Relaxed structures from a DFT study of these cases:
- tetrakis(dimethylamido)hafnium adsorbed on a full inhibitor layer of butylphosphonic acid (bound by BuPO3H2 + OH* → PC4H10O3* + H2O; 3.4 per nm²), less one molecule per cell, on amorphous SiO2 with 4.1 OH per nm²
- the reaction O-H* + Hf(NMe2)4 → O-Hf(NMe2)3* + HNMe2 (Hf(NMe2)4 = tetrakis(dimethylamido)hafnium) at a full inhibitor layer of butylphosphonic acid (bound by BuPO3H2 + OH* → PC4H10O3* + H2O; 3.4 per nm²), less one molecule per cell, on amorphous SiO2 with 4.1 OH per nm²
- the reaction [C4H9O3P]H* + Hf(NMe2)4 → [C4H9O3P]Hf(NMe2)3* + HNMe2 (Hf(NMe2)4 = tetrakis(dimethylamido)hafnium) at a full inhibitor layer of butylphosphonic acid (bound by BuPO3H2 + OH* → PC4H10O3* + H2O; 3.4 per nm²), less one molecule per cell, on amorphous SiO2 with 4.1 OH per nm²
- the reaction O-H* + Hf(NMe2)4 → O-Hf(NMe2)3* + HNMe2 (Hf(NMe2)4 = tetrakis(dimethylamido)hafnium) at a full inhibitor layer of butylphosphonic acid (bound by BuPO3H2 + OH* → PC4H10O3* + H2O; 3.4 per nm²) on amorphous SiO2 with 4.1 OH per nm²
- the reaction [C4H9O3P]H* + Hf(NMe2)4 → [C4H9O3P]Hf(NMe2)3* + HNMe2 (Hf(NMe2)4 = tetrakis(dimethylamido)hafnium) at a full inhibitor layer of butylphosphonic acid (bound by BuPO3H2 + OH* → PC4H10O3* + H2O; 3.4 per nm²) on amorphous SiO2 with 4.1 OH per nm²
- tetrakis(dimethylamido)hafnium adsorbed on a full inhibitor layer of butylphosphonic acid (bound by BuPO3H2 + OH* → PC4H10O3* + H2O; 3.4 per nm²) on amorphous SiO2 with 4.1 OH per nm²

They can include metastable forms and reference structures, such as a clean host or a free molecule. Learned potentials proposed many of the starting structures, and made any amorphous part.

A slab (C16H48O68P4Si29), relaxed in r2SCAN+rVV10 with the first 34 atoms held:
165
Lattice="12.0481 0 0 -0.1842 12.0409 0 0 0 30" pbc="T T F"
H 6.495 8.504 6
H 1.397 2.37 6.221
H 5.891 4.253 6.189
H 11.44 11.547 6.236
O 0.269 11.591 6.618
O 0.771 2.226 6.933
O 8.161 3.645 7.092
H 10.633 4.226 7.212
Si 6.606 3.958 7.436
Si 6.571 8.685 7.449
Si 0.771 0.764 7.654
O 7.192 10.182 7.744
H 2.94 4.14 7.884
Si 9.444 3.98 8.027
O 5.941 2.668 8.148
O 7.549 7.546 8.092
O 5.076 8.57 8.086
O 2.237 0.405 8.21
O 6.488 5.182 8.481
O 9.145 0.083 8.704
O 11.695 0.874 8.784
O 9.067 5.368 8.81
O 3.884 10.753 8.875
O 9.703 2.679 8.951
Si 7.654 6.183 8.968
Si 7.948 10.878 9.001
Si 3.326 0.06 9.346
Si 10.2 1.178 9.301
Si 4.285 9.267 9.312
O 8.806 9.659 9.647
O 2.968 8.441 9.835
O 6.863 11.426 10.101
O 5.329 9.28 10.562
O 2.308 11.819 10.685
Si 2.998 4.306 9.328
O 3.024 5.901 9.463
O 4.473 1.163 9.663
Si 5.351 2.523 9.657
O 4.356 3.739 9.989
O 1.775 3.637 10.157
O 7.332 6.455 10.527
Si 2.868 7.028 10.577
O 6.534 2.685 10.76
O 10.318 1.084 10.907
Si 9.222 9.479 11.205
O 1.418 6.817 11.275
O 10.722 9.998 11.417
O 11.72 3.26 11.559
O 4.147 7.034 11.588
Si 1.284 3.329 11.672
O 9.026 7.974 11.748
Si 7.111 11.468 11.718
O 9.045 3.167 11.767
Si 10.446 2.346 11.929
Si 4.985 8.406 11.929
Si 7.583 2.481 11.971
Si 7.686 7.082 11.97
Si 2.006 0.318 12.125
O 7.842 0.894 12.057
O 8.254 10.411 12.083
O 1.984 1.952 12.2
O 0.307 11.872 12.308
O 6.437 7.984 12.507
O 1.644 4.604 12.652
Si 1.125 6.15 12.72
Si 11.443 10.62 12.716
O 5.923 11.152 12.774
O 3.965 9.245 12.866
O 7.999 5.928 13.054
O 11.627 6.245 13.239
O 0.329 9.396 13.217
O 2.728 11.624 13.251
O 10.739 1.793 13.413
O 7.073 2.902 13.455
O 1.89 7.162 13.758
O 10.377 11.206 13.804
Si 3.352 10.292 13.942
H 4.339 5.694 14.282
Si 1.131 8.516 14.306
Si 10.209 0.642 14.408
Si 5.917 11.343 14.417
O 5.047 6.314 14.492
Si 8.491 5.693 14.571
O 6.077 0.883 14.703
O 8.667 0.998 14.683
Si 7.321 1.908 14.73
O 9.149 4.233 14.744
Si 11.235 6.605 14.789
O 2.259 9.512 14.877
O 4.519 10.732 14.942
O 9.647 6.793 14.954
O 7.137 10.564 15.137
O -0.026 7.945 15.303
H 9.554 4.02 15.612
O 7.261 5.965 15.608
O 11.828 5.372 15.669
O 10.947 0.694 15.844
P 5.714 6.031 15.91
H 7.357 10.964 15.993
O 7.277 2.716 16.138
H 5.959 8.341 16.19
O 1.109 1.814 16.351
H 0.765 10.863 16.475
O 5.159 4.83 16.558
H 3.379 7.319 16.591
C 5.535 7.553 16.821
P 0.038 0.932 16.899
H 1.175 3.134 16.936
H 3.904 8.935 16.994
P 11.752 4.744 17.117
H 5.1 3.322 17.231
O 10.566 3.824 17.171
C 4.08 7.882 17.219
H 3.138 11.163 17.166
O 1.071 4.081 17.373
C 0.385 11.342 17.383
O 7.014 0.565 17.531
P 6.776 2.021 17.501
O 5.258 2.41 17.594
H 2.995 0.748 17.708
H 6.179 7.482 17.703
H 11.527 10.806 17.68
H 10.965 2.41 17.923
H 10.746 6.679 17.996
C 2.837 11.75 18.041
H 0.459 6.754 18.094
O 11.354 1.517 18.155
C 11.642 6.106 18.265
H 7.488 4.023 18.523
H 3.04 5.585 18.539
C 1.449 11.3 18.486
H 8.721 2.772 18.597
C 7.655 2.962 18.743
C 3.758 7.631 18.691
H 1.511 10.267 18.844
H 4.866 11.84 18.785
H 2.772 8.064 18.896
H 4.738 5.704 18.959
C 3.762 6.169 19.115
C 3.869 11.59 19.148
H 4.465 8.201 19.304
H 1.115 11.896 19.343
H 3.889 10.561 19.52
C 11.563 5.634 19.72
H 0.284 8.393 19.73
H 10.79 4.863 19.804
H 3.826 0.203 19.994
H 0.464 5.162 19.99
C 7.225 2.624 20.169
H 3.515 6.073 20.174
H 7.341 1.549 20.341
H 6.16 2.845 20.293
H 10.265 7.185 20.451
C 11.249 6.769 20.693
C 0.242 7.881 20.693
H 1.238 7.484 20.903
H 7.954 4.47 20.995
H 9.093 3.142 21.093
C 8.033 3.398 21.205
H 0.015 8.634 21.449
H 11.164 6.346 21.698
C 7.581 3.116 22.63
H 6.53 3.378 22.764
H 7.69 2.056 22.873
H 8.163 3.686 23.356

A slab (C24H72HfN4O68P4Si29), relaxed in r2SCAN+rVV10 with the first 34 atoms held:
202
Lattice="12.0481 0 0 -0.1842 12.0409 0 0 0 30" pbc="T T F"
H 6.495 8.504 6
H 1.397 2.37 6.221
H 5.891 4.253 6.189
H 11.44 11.547 6.236
O 0.269 11.591 6.618
O 0.771 2.226 6.933
O 8.161 3.645 7.092
H 10.633 4.226 7.212
Si 6.606 3.958 7.436
Si 6.571 8.685 7.449
Si 0.771 0.764 7.654
O 7.192 10.182 7.744
H 2.94 4.14 7.884
Si 9.444 3.98 8.027
O 5.941 2.668 8.148
O 7.549 7.546 8.092
O 5.076 8.57 8.086
O 2.237 0.405 8.21
O 6.488 5.182 8.481
O 9.145 0.083 8.704
O 11.695 0.874 8.784
O 9.067 5.368 8.81
O 3.884 10.753 8.875
O 9.703 2.679 8.951
Si 7.654 6.183 8.968
Si 7.948 10.878 9.001
Si 3.326 0.06 9.346
Si 10.2 1.178 9.301
Si 4.285 9.267 9.312
O 8.806 9.659 9.647
O 2.968 8.441 9.835
O 6.863 11.426 10.101
O 5.329 9.28 10.562
O 2.308 11.819 10.685
Si 3.026 4.318 9.326
O 3.122 5.911 9.482
O 4.48 1.152 9.66
Si 5.363 2.508 9.665
O 4.363 3.72 9.994
O 1.775 3.687 10.135
O 7.262 6.497 10.494
Si 2.876 7.031 10.583
O 6.518 2.657 10.802
O 10.31 1.087 10.902
O 1.408 6.789 11.222
Si 9.225 9.447 11.184
O 10.743 9.927 11.33
O 11.699 3.298 11.487
Si 1.263 3.361 11.638
O 9.028 3.171 11.734
O 4.114 7.089 11.66
O 9.004 7.946 11.734
Si 7.111 11.435 11.774
Si 10.441 2.377 11.885
Si 7.659 7.064 11.94
Si 7.589 2.453 11.998
Si 4.978 8.468 11.953
Si 1.954 0.353 12.083
O 7.858 0.867 12.072
O 8.275 10.376 12.072
O 1.947 1.979 12.157
O 0.246 11.914 12.173
O 6.399 7.934 12.547
O 1.62 4.608 12.641
Si 11.456 10.62 12.591
Si 1.107 6.148 12.681
O 7.993 5.827 12.91
O 3.989 9.33 12.896
O 6.068 11.095 12.986
O 0.387 9.446 13.108
O 11.6 6.229 13.17
O 2.606 11.656 13.242
H 4.849 6.065 13.306
O 10.757 1.839 13.368
O 7.179 2.85 13.519
O 10.355 11.198 13.64
O 1.865 7.19 13.688
O 5.068 5.304 13.863
Si 3.297 10.373 13.946
Si 1.113 8.542 14.228
Si 10.325 0.619 14.313
Si 8.422 5.641 14.453
O 9.147 4.231 14.73
Si 11.148 6.638 14.684
Si 5.921 11.312 14.681
O 6.202 0.885 14.829
O 8.814 0.931 14.768
Si 7.463 1.863 14.792
O 9.548 6.789 14.79
O 2.227 9.52 14.853
O 4.368 10.937 14.957
O -0.099 7.984 15.162
O 7.076 5.913 15.344
H 4.736 7.738 15.268
H 8.433 9.379 15.283
H 10.211 9.504 15.338
P 5.526 5.52 15.362
O 11.335 0.51 15.595
H 9.489 4.119 15.645
O 11.692 5.477 15.678
O 6.759 10.557 15.782
H 2.836 5.855 15.942
C 9.307 9.36 15.925
O 0.74 2.542 15.98
C 4.719 6.96 16.041
O 5.26 4.276 16.097
O 7.527 2.677 16.216
H 2.689 7.57 16.279
H 9.366 8.393 16.407
C 3.274 6.679 16.516
H 9.125 11.295 16.507
P 0.07 1.387 16.647
H 5.356 7.346 16.845
H 0.936 3.609 16.925
H 2.208 0.568 16.994
H 5.164 2.978 16.981
N 9.193 10.389 16.965
H 4.246 9.506 17.122
H 0.86 11.305 17.116
P 11.495 5.08 17.195
H 11.276 10.11 17.22
O 10.272 4.208 17.294
C 1.246 0.287 17.434
H 3.299 10.957 17.405
O 5.414 2.161 17.509
P 6.971 2.063 17.569
H 10.678 2.724 17.582
O 0.772 4.399 17.592
O 7.441 0.657 17.721
O 11.048 1.79 17.717
H 0.151 7.23 17.792
C 10.391 10.376 17.809
H 10.454 7.053 17.907
C 3.92 10.2 17.899
H 3.241 4.258 18.018
C 3.1 6.417 18.01
H 8.02 6.723 17.964
Hf 6.992 10.506 17.993
H 2.03 6.427 18.214
C 11.404 6.574 18.154
H 8.977 8.193 18.234
H 10.535 11.35 18.265
H 4.748 5.056 18.435
C 3.666 5.113 18.544
N 6.927 8.471 18.523
H 7.283 4.167 18.592
H 3.517 7.261 18.56
C 8.105 7.643 18.575
H 3.265 9.643 18.595
H 10.277 9.65 18.613
N 5.05 10.774 18.585
C 7.586 3.144 18.845
H 8.674 3.116 18.766
H 5.668 6.823 18.944
C 1.319 0.391 18.961
H 2.774 1.973 18.978
H 1.121 2.53 19.15
H 0.637 8.904 19.147
H 9.281 0.66 19.275
C 5.915 7.825 19.326
H 1.81 11.647 19.313
H 0.338 0.181 19.399
H 4.275 0.437 19.4
H 5.008 8.423 19.372
C 1.815 1.743 19.457
H 3.433 5.006 19.606
H 8.322 7.316 19.608
C 11.515 6.333 19.663
C 4.639 11.576 19.712
N 7.97 10.994 19.793
H 0.394 5.788 19.871
H 4.996 2.962 19.975
H 10.69 5.689 19.982
C 8.943 12.014 20.106
C 0.622 8.56 20.185
H 7.104 1.653 20.338
C 7.121 2.744 20.255
H 10.551 8.157 20.285
H 5.512 11.895 20.285
H 6.263 7.662 20.362
H 1.575 8.059 20.377
H 3.977 11.008 20.39
H 9.924 11.573 20.368
C 11.494 7.633 20.469
H 5.79 4.396 20.596
C 5.768 3.303 20.67
H 0.577 9.45 20.815
H 7.011 9.44 20.849
H 8.832 0.562 20.989
C 1.97 1.775 20.97
H 7.878 3.085 20.969
C 7.816 10.161 20.968
H 8.739 9.605 21.216
H 2.707 1.042 21.307
H 2.296 2.757 21.314
H 1.021 1.546 21.464
H 11.491 7.373 21.532
H 7.583 10.774 21.855
C 5.41 2.886 22.09
H 5.335 1.798 22.169
H 4.456 3.308 22.406
H 6.173 3.218 22.799

A slab (C22H65HfN3O68P4Si29), relaxed in r2SCAN+rVV10 with the first 34 atoms held:
192
Lattice="12.0481 0 0 -0.1842 12.0409 0 0 0 30" pbc="T T F"
H 6.495 8.504 6
H 1.397 2.37 6.221
H 5.891 4.253 6.189
H 11.44 11.547 6.236
O 0.269 11.591 6.618
O 0.771 2.226 6.933
O 8.161 3.645 7.092
H 10.633 4.226 7.212
Si 6.606 3.958 7.436
Si 6.571 8.685 7.449
Si 0.771 0.764 7.654
O 7.192 10.182 7.744
H 2.94 4.14 7.884
Si 9.444 3.98 8.027
O 5.941 2.668 8.148
O 7.549 7.546 8.092
O 5.076 8.57 8.086
O 2.237 0.405 8.21
O 6.488 5.182 8.481
O 9.145 0.083 8.704
O 11.695 0.874 8.784
O 9.067 5.368 8.81
O 3.884 10.753 8.875
O 9.703 2.679 8.951
Si 7.654 6.183 8.968
Si 7.948 10.878 9.001
Si 3.326 0.06 9.346
Si 10.2 1.178 9.301
Si 4.285 9.267 9.312
O 8.806 9.659 9.647
O 2.968 8.441 9.835
O 6.863 11.426 10.101
O 5.329 9.28 10.562
O 2.308 11.819 10.685
Si 3.007 4.314 9.332
O 3.086 5.908 9.487
O 4.481 1.153 9.662
Si 5.358 2.516 9.665
O 4.351 3.722 9.991
O 1.763 3.687 10.159
O 7.267 6.509 10.491
Si 2.87 7.034 10.59
O 6.518 2.682 10.796
O 10.294 1.065 10.904
Si 9.24 9.468 11.187
O 1.417 6.815 11.26
O 10.755 9.957 11.344
O 11.698 3.241 11.528
O 4.128 7.074 11.647
Si 1.258 3.35 11.666
O 9.008 7.97 11.737
Si 7.115 11.435 11.747
O 9.031 3.144 11.771
Si 10.434 2.327 11.923
Si 7.669 7.077 11.935
Si 4.983 8.46 11.948
Si 7.572 2.462 12.005
Si 1.987 0.352 12.104
O 7.809 0.873 12.075
O 8.306 10.418 12.072
O 1.982 1.982 12.179
O 0.274 11.929 12.222
O 6.406 7.941 12.544
Si 11.484 10.623 12.614
O 1.563 4.617 12.664
Si 1.067 6.165 12.703
O 8.014 5.831 12.89
O 3.957 9.29 12.883
O 6.029 11.043 12.895
O 11.545 6.306 13.133
O 0.459 9.452 13.053
H 4.773 6.032 13.174
O 2.668 11.655 13.256
O 10.74 1.768 13.401
O 7.136 2.842 13.525
O 5.063 5.283 13.717
O 10.412 11.142 13.726
O 1.815 7.171 13.758
Si 3.31 10.338 13.955
Si 1.089 8.563 14.239
Si 10.276 0.565 14.367
Si 8.393 5.661 14.449
Si 5.964 11.234 14.568
O 8.742 0.879 14.713
Si 11.09 6.721 14.651
O 6.162 0.803 14.764
Si 7.406 1.812 14.765
O 9.122 4.261 14.76
O 9.492 6.838 14.8
O 2.221 9.52 14.874
O 4.449 10.793 14.964
H 4.5 7.628 15.132
O 11.849 8.093 15.127
P 5.46 5.479 15.234
O 7.002 5.892 15.278
O 11.72 5.552 15.594
O 6.94 10.455 15.554
O 11.147 0.54 15.738
H 9.502 4.174 15.662
O 5.188 4.211 15.927
C 4.623 6.892 15.936
O 0.878 2.284 16.131
H 2.8 5.698 16.117
O 7.459 2.588 16.208
H 2.606 7.416 16.397
C 3.265 6.565 16.594
H 5.329 7.352 16.643
H 8.725 8.467 16.659
P -0.015 1.286 16.8
H 0.988 3.474 16.844
H 5.158 3.114 16.944
H 1.553 11.822 17.022
P 11.62 5.107 17.105
H 3.982 9.327 17.092
H 8.429 6.826 17.239
O 10.371 4.275 17.255
O 0.888 4.372 17.41
P 6.856 1.962 17.536
C 8.373 7.889 17.522
O 7.063 0.489 17.57
O 5.348 2.329 17.561
H 10.743 2.851 17.627
Hf 6.822 10.326 17.646
H 3.194 10.822 17.581
H 0.046 11.118 17.602
C 0.67 12.014 17.64
O 11.064 1.909 17.849
H 0.458 7.159 17.796
H 10.749 7.165 17.824
N 7.041 8.276 17.918
C 3.788 9.975 17.949
H 9.431 11.948 17.941
C 3.307 6.366 18.11
C 11.63 6.579 18.099
H 3.355 4.204 18.21
H 4.945 4.946 18.342
H 9.085 8.048 18.352
H 2.28 6.43 18.478
H 2.957 1.549 18.646
H 8.795 2.629 18.623
C 3.897 5.059 18.615
H 6.432 6.378 18.619
H 3.837 7.211 18.555
N 5.02 10.411 18.556
H 3.162 9.415 18.662
C 7.738 2.789 18.846
H 7.551 3.865 18.758
H 1.467 2.437 18.88
C 9.389 11.527 18.946
C 6.587 7.411 18.974
C 1.247 0.303 19.084
N 8.25 10.67 19.092
H 10.332 10.979 19.124
H 0.638 8.935 19.204
C 2.046 1.59 19.254
H 5.649 7.774 19.397
H 4.449 0.108 19.495
H 1.644 11.501 19.474
C 11.633 6.287 19.601
H 9.572 0.335 19.652
H 0.337 0.362 19.689
H 3.835 5.014 19.706
C 4.792 11.214 19.736
H 10.792 5.628 19.837
H 7.322 7.342 19.796
H 0.497 5.738 19.859
H 5.259 2.374 20.113
H 7.47 1.171 20.243
C 7.408 2.265 20.248
H 10.58 8.052 20.218
C 0.626 8.542 20.224
H 5.739 11.481 20.21
C 11.531 7.559 20.44
H 1.596 8.07 20.407
C 8.191 10.088 20.409
H 7.304 9.464 20.528
H 4.185 10.672 20.479
H 9.072 9.468 20.643
C 2.392 1.847 20.714
C 6.053 2.706 20.787
H 2.946 2.78 20.829
H 6.009 3.802 20.788
H 8.193 2.61 20.929
H 0.538 9.398 20.895
H 3.005 1.041 21.128
H 8.15 10.87 21.188
H 1.485 1.918 21.32
H 11.489 7.274 21.496
H 5.804 1.079 22.196
C 5.804 2.172 22.19
H 4.843 2.506 22.583
H 6.582 2.505 22.881

A slab (C16H48O68P4Si29), relaxed in r2SCAN+rVV10 with the first 34 atoms held:
165
Lattice="12.0481 0 0 -0.1842 12.0409 0 0 0 30" pbc="T T F"
H 6.495 8.504 6
H 1.397 2.37 6.221
H 5.891 4.253 6.189
H 11.44 11.547 6.236
O 0.269 11.591 6.618
O 0.771 2.226 6.933
O 8.161 3.645 7.092
H 10.633 4.226 7.212
Si 6.606 3.958 7.436
Si 6.571 8.685 7.449
Si 0.771 0.764 7.654
O 7.192 10.182 7.744
H 2.94 4.14 7.884
Si 9.444 3.98 8.027
O 5.941 2.668 8.148
O 7.549 7.546 8.092
O 5.076 8.57 8.086
O 2.237 0.405 8.21
O 6.488 5.182 8.481
O 9.145 0.083 8.704
O 11.695 0.874 8.784
O 9.067 5.368 8.81
O 3.884 10.753 8.875
O 9.703 2.679 8.951
Si 7.654 6.183 8.968
Si 7.948 10.878 9.001
Si 3.326 0.06 9.346
Si 10.2 1.178 9.301
Si 4.285 9.267 9.312
O 8.806 9.659 9.647
O 2.968 8.441 9.835
O 6.863 11.426 10.101
O 5.329 9.28 10.562
O 2.308 11.819 10.685
Si 3.009 4.296 9.33
O 3.012 5.891 9.465
O 4.47 1.164 9.66
Si 5.36 2.516 9.663
O 4.376 3.744 9.989
O 1.798 3.6 10.155
O 7.317 6.462 10.519
Si 2.86 7.023 10.573
O 6.531 2.629 10.789
O 10.346 1.104 10.903
Si 9.19 9.48 11.217
O 1.415 6.805 11.282
O 10.67 10.028 11.48
O 11.727 3.287 11.558
O 4.144 7.027 11.579
Si 1.294 3.315 11.671
O 9.022 7.969 11.742
Si 7.093 11.493 11.708
O 9.033 3.171 11.782
Si 10.451 2.368 11.924
Si 4.987 8.391 11.922
O 7.949 0.866 12.04
Si 7.594 2.439 11.997
Si 7.682 7.076 11.96
Si 2.006 0.293 12.134
O 8.165 10.361 12.109
O 1.963 1.927 12.215
O 0.317 11.825 12.345
O 6.436 7.976 12.504
O 1.699 4.583 12.642
Si 1.157 6.122 12.731
O 5.85 11.329 12.729
Si 11.426 10.605 12.781
O 3.99 9.243 12.869
O 8.011 5.92 13.022
O 11.678 6.157 13.294
O 0.263 9.353 13.294
O 2.738 11.606 13.259
O 10.763 1.802 13.396
O 7.039 2.769 13.486
O 1.92 7.158 13.746
O 10.377 11.223 13.879
Si 3.362 10.272 13.951
H 4.353 5.583 14.232
Si 1.131 8.474 14.34
O 5.079 6.194 14.403
H 7.932 10.277 14.406
Si 5.938 11.303 14.388
Si 10.283 0.698 14.454
Si 8.524 5.633 14.523
O 9.156 4.166 14.604
O 8.736 0.989 14.767
Si 7.374 1.874 14.818
O 6.203 0.772 14.933
Si 11.283 6.489 14.852
O 2.267 9.488 14.876
O 7.107 10.317 14.899
O 4.543 10.714 14.941
O 9.69 6.704 14.966
O 0.027 7.837 15.355
H 9.525 3.945 15.517
O 7.281 5.906 15.554
O 11.173 0.888 15.796
O 11.856 5.26 15.751
P 5.733 5.972 15.84
O 7.352 2.811 16.138
H 5.809 8.329 16.06
H 3.396 7.54 16.424
H 11.369 10.228 16.446
O 5.173 4.797 16.534
C 5.528 7.505 16.725
H 0.828 11.09 16.763
O 10.123 3.848 16.946
P 11.45 4.506 17.097
H 3.993 9.808 17.209
C -0.152 10.842 17.184
P 11.167 0.338 17.296
H 5.104 3.25 17.326
C 4.099 7.659 17.255
O 0.584 3.556 17.372
H 6.254 7.496 17.543
O 9.544 11.927 17.635
O 5.469 2.435 17.748
P 7.035 2.498 17.669
H 0.271 2.616 17.7
H 8.95 0.524 17.841
H 7.636 4.782 17.837
C 3.85 9.003 17.934
H 3.894 6.842 17.954
O 7.65 1.232 18.131
H 10.658 6.499 18.09
O 11.787 1.359 18.18
H 0.359 6.34 18.247
H 2.796 9.038 18.229
C 11.462 5.796 18.342
H 0.429 9.088 18.25
C 0.011 10.071 18.496
C 7.582 3.96 18.554
H 8.607 3.753 18.863
H 5.78 9.337 18.883
H 11.074 9.882 18.936
H 1.854 11.04 19.028
C 4.726 9.252 19.154
H 5.676 4.505 19.406
C 0.913 10.761 19.515
H 4.451 10.186 19.647
C 6.703 4.342 19.743
H 7.242 6.42 19.695
H 10.39 4.644 19.822
C 11.289 5.265 19.764
H 0.455 11.699 19.835
H 4.629 8.444 19.886
H 0.082 4.609 20.008
C 7.215 5.604 20.428
H 1.708 8.956 20.421
H 6.666 3.519 20.465
H 10.343 7.034 20.534
H 8.252 5.45 20.746
H 0.037 7.025 20.702
C 1.198 9.877 20.719
C 11.196 6.393 20.785
H 0.272 9.592 21.225
H 5.326 6.175 21.322
H 1.832 10.385 21.446
C 6.364 6.013 21.621
H 6.728 6.934 22.077
C 11.057 5.881 22.211
H 10.161 5.268 22.325
H 6.367 5.235 22.387
H 11.914 5.265 22.49
H 10.991 6.704 22.924

A slab (C24H72HfN4O68P4Si29), relaxed in r2SCAN+rVV10 with the first 34 atoms held:
202
Lattice="12.0481 0 0 -0.1842 12.0409 0 0 0 30" pbc="T T F"
H 6.495 8.504 6
H 1.397 2.37 6.221
H 5.891 4.253 6.189
H 11.44 11.547 6.236
O 0.269 11.591 6.618
O 0.771 2.226 6.933
O 8.161 3.645 7.092
H 10.633 4.226 7.212
Si 6.606 3.958 7.436
Si 6.571 8.685 7.449
Si 0.771 0.764 7.654
O 7.192 10.182 7.744
H 2.94 4.14 7.884
Si 9.444 3.98 8.027
O 5.941 2.668 8.148
O 7.549 7.546 8.092
O 5.076 8.57 8.086
O 2.237 0.405 8.21
O 6.488 5.182 8.481
O 9.145 0.083 8.704
O 11.695 0.874 8.784
O 9.067 5.368 8.81
O 3.884 10.753 8.875
O 9.703 2.679 8.951
Si 7.654 6.183 8.968
Si 7.948 10.878 9.001
Si 3.326 0.06 9.346
Si 10.2 1.178 9.301
Si 4.285 9.267 9.312
O 8.806 9.659 9.647
O 2.968 8.441 9.835
O 6.863 11.426 10.101
O 5.329 9.28 10.562
O 2.308 11.819 10.685
Si 3.007 4.294 9.335
O 3.015 5.889 9.476
O 4.474 1.161 9.658
Si 5.363 2.514 9.666
O 4.375 3.74 9.99
O 1.793 3.603 10.161
O 7.31 6.463 10.514
Si 2.862 7.026 10.58
O 6.534 2.628 10.795
O 10.334 1.09 10.903
Si 9.18 9.476 11.221
O 1.419 6.82 11.29
O 10.655 10.025 11.494
O 11.721 3.253 11.564
O 4.143 7.034 11.591
Si 1.286 3.308 11.676
O 9.016 7.964 11.747
Si 7.082 11.501 11.702
O 9.04 3.162 11.802
Si 10.447 2.338 11.945
Si 4.987 8.4 11.925
O 7.952 0.862 12.041
Si 7.597 2.436 12.006
Si 7.675 7.071 11.955
Si 1.996 0.292 12.132
O 8.138 10.349 12.111
O 1.97 1.926 12.216
O 0.298 11.841 12.318
O 6.441 7.987 12.496
O 1.651 4.586 12.644
Si 1.125 6.124 12.726
O 5.815 11.362 12.699
Si 11.433 10.61 12.78
O 3.987 9.249 12.868
O 7.975 5.898 13.009
O 11.63 6.22 13.237
O 0.314 9.372 13.258
O 2.702 11.586 13.265
O 10.747 1.777 13.421
O 7.052 2.759 13.5
O 1.9 7.131 13.772
O 10.399 11.204 13.898
Si 3.345 10.264 13.959
H 7.79 10.166 14.116
H 4.063 6.467 14.344
Si 1.118 8.475 14.338
Si 5.907 11.327 14.354
Si 10.278 0.67 14.492
Si 8.451 5.659 14.534
O 4.97 6.71 14.583
O 9.072 4.197 14.705
O 8.716 0.946 14.759
Si 7.382 1.86 14.825
Si 11.218 6.525 14.8
O 7.132 10.365 14.794
O 9.621 6.744 14.933
O 2.277 9.452 14.894
O 4.527 10.734 14.934
O 6.189 0.775 14.95
O -0.037 7.872 15.315
O 7.155 5.986 15.504
H 9.467 4.032 15.624
O 5.115 4.379 15.598
O 11.802 5.277 15.651
P 5.603 5.772 15.699
O 11.102 0.854 15.858
O 7.416 2.737 16.193
H 8.308 8.845 16.503
H 3.234 7.015 16.631
H 11.293 10.214 16.613
H 0.811 11.021 16.666
H 5.089 3.315 16.791
H 5.948 9.502 16.829
O 10.111 4.025 17.044
H 7.812 11.054 16.997
P 11.477 4.626 17.083
C -0.112 10.849 17.231
C 5.25 6.545 17.264
H 5.713 7.534 17.251
P 11.294 0.397 17.389
O 0.594 3.682 17.36
O 5.309 2.657 17.521
C 3.742 6.649 17.531
C 8.447 9.219 17.522
P 6.854 2.476 17.645
H 0.378 2.636 17.629
H 3.34 5.652 17.737
H 9.497 9.456 17.692
C 6.196 10.087 17.72
H 5.609 11.004 17.709
N 7.626 10.415 17.767
H 10.962 6.819 17.87
O 9.941 0.212 18.037
O 0.171 1.399 18.01
H 5.746 5.965 18.046
O 7.202 1.11 18.132
H 7.534 4.692 18.065
H 0.606 6.385 18.098
C 11.628 6.015 18.207
H 8.161 8.434 18.222
H 3.733 8.613 18.413
H 0.407 9.111 18.381
H 5.928 9.525 18.617
C 0.2 10.172 18.572
C 7.525 3.773 18.661
C 3.428 7.597 18.687
H 2.278 10.694 18.657
H 8.573 3.524 18.84
H 2.343 7.639 18.816
H 5.21 0.604 19.141
H 11.357 10.2 19.21
C 1.393 10.788 19.299
H 10.531 2.317 19.411
H 1.23 11.86 19.43
Hf 8.172 11.94 19.593
C 11.332 5.652 19.659
H 5.703 4.163 19.769
H 10.262 5.444 19.76
H 11.853 4.726 19.925
H 5.171 7.24 19.948
H 4.343 11.228 19.948
C 6.76 3.957 19.974
C 4.08 7.194 20.002
C 5.185 0.062 20.082
H 7.344 6.016 20.223
H 7.464 8.974 20.224
H 3.805 6.172 20.276
H 11.339 7.715 20.269
H 9.08 8.246 20.38
C 10.286 2.288 20.47
H 6.792 3.022 20.544
N 6.322 11.697 20.523
C 11.737 6.758 20.625
H 0.781 6.86 20.609
H 1.748 9.05 20.554
C 1.659 10.135 20.649
N 9.178 1.4 20.741
N 8.993 10.355 20.652
H 4.692 0.705 20.828
H 10.05 3.312 20.801
C 7.352 5.087 20.81
H 3.772 7.855 20.813
C 8.413 9.037 20.764
H 11.2 1.992 21.013
H 8.406 4.866 21.009
H 2.58 10.508 21.098
H 0.845 10.335 21.347
H 10.824 9.674 21.465
H 10.602 11.434 21.47
C 10.086 10.48 21.594
H 5.538 10.12 21.711
H 8.199 8.778 21.815
C 6.159 11.028 21.802
H 5.565 5.534 21.956
C 11.26 6.498 22.046
C 8.776 1.56 22.127
C 6.618 5.296 22.125
H 10.168 6.459 22.086
H 7.118 10.741 22.23
H 8.487 2.603 22.341
H 7.929 0.922 22.374
H 11.64 5.544 22.42
H 5.646 11.681 22.527
H 9.733 10.414 22.638
H 6.659 4.394 22.739
H 7.056 6.113 22.7
H 11.588 7.284 22.728
H 9.601 1.318 22.815
